Relaxed point defects in NiSnO3 (R-3)

Each is one defect in a periodic cell, named by the atoms that it adds and removes. Nearby atoms may have rearranged, and its site needn't be the most stable one. Unless it was free, the lattice is the bulk crystal's, which may come from another functional.

One O vacancy (Ni16O47Sn16), relaxed in r2SCAN+U:
79
Lattice="5.257 -9.1053 0 -15.7709 9.1053 0 5.257 -3.0351 -9.3251" pbc="T T T"
Sn -0.006 -0.006 -9.064
Sn -7.875 4.541 -9.051
Sn 2.63 -4.55 -9.029
Sn -5.258 -0.002 -9.05
O 6.031 -7.456 -8.179
O 3.687 -6.05 -8.16
O 0.799 -4.71 -8.172
O -1.858 -2.897 -8.172
O -4.227 -1.519 -8.164
O 1.048 -1.517 -8.191
O -7.092 -0.17 -8.168
O -1.831 -0.165 -8.186
O -4.483 1.655 -8.178
O -6.833 3.04 -8.177
O -9.7 4.375 -8.162
O 3.419 -2.874 -8.144
Ni -0.009 -3.041 -7.274
Ni -7.889 1.524 -7.26
Ni -2.629 1.512 -7.266
Ni -10.486 6.026 -7.31
Ni 2.554 -1.496 -6.764
Ni 5.254 -6.075 -6.713
Ni -2.623 -1.509 -6.722
Ni -5.262 3.023 -6.715
O 7.072 -8.96 -5.824
O 4.189 -7.585 -5.81
O 1.844 -6.205 -5.831
O -0.798 -4.391 -5.823
O 4.462 -4.314 -5.824
O -3.696 -3.043 -5.819
O 1.589 -3.032 -5.821
O -0.777 -1.657 -5.82
O -3.426 0.153 -5.84
O -6.329 1.515 -5.825
O -8.679 2.884 -5.809
Sn -5.366 -0.207 -5.141
Sn 2.631 -4.557 -4.954
Sn -7.88 4.539 -4.955
Sn 5.236 -9.086 -4.943
Sn -0.002 -3.028 -4.384
Sn -7.861 1.5 -4.372
Sn -2.709 1.487 -4.386
Sn -5.216 -3.037 -4.322
O -4.531 1.316 -3.567
O 3.39 -5.941 -3.531
O 1.051 -4.539 -3.525
O -1.833 -3.2 -3.519
O 0.765 -1.37 -3.51
O -6.865 -0.021 -3.503
O -1.59 0.019 -3.509
O -9.706 1.357 -3.515
O -7.108 3.18 -3.514
O -9.459 4.54 -3.508
O -12.339 5.927 -3.535
O -4.436 -1.403 -3.448
Ni -2.615 -1.526 -2.59
Ni -10.526 3.015 -2.619
Ni -5.257 3.004 -2.641
Ni -13.157 7.589 -2.605
Ni 2.623 -4.561 -2.069
Ni -5.259 -0.008 -2.128
Ni -0.003 -0.003 -2.063
Ni -7.88 4.54 -2.057
O 4.46 -7.435 -1.155
O 1.577 -6.092 -1.171
O -0.776 -4.7 -1.162
O 1.826 -2.889 -1.156
O -6.307 -1.538 -1.154
O -6.06 1.665 -1.164
O -8.94 3.01 -1.152
O -11.297 4.403 -1.16
O -3.411 -2.895 -1.132
O -1.041 -1.523 -1.132
O -8.678 -0.155 -1.14
O -3.4 -0.152 -1.144
Sn -5.251 -3.038 -0.287
Sn -0.001 -3.045 -0.284
Sn -7.884 1.506 -0.29
Sn -2.627 1.514 -0.306
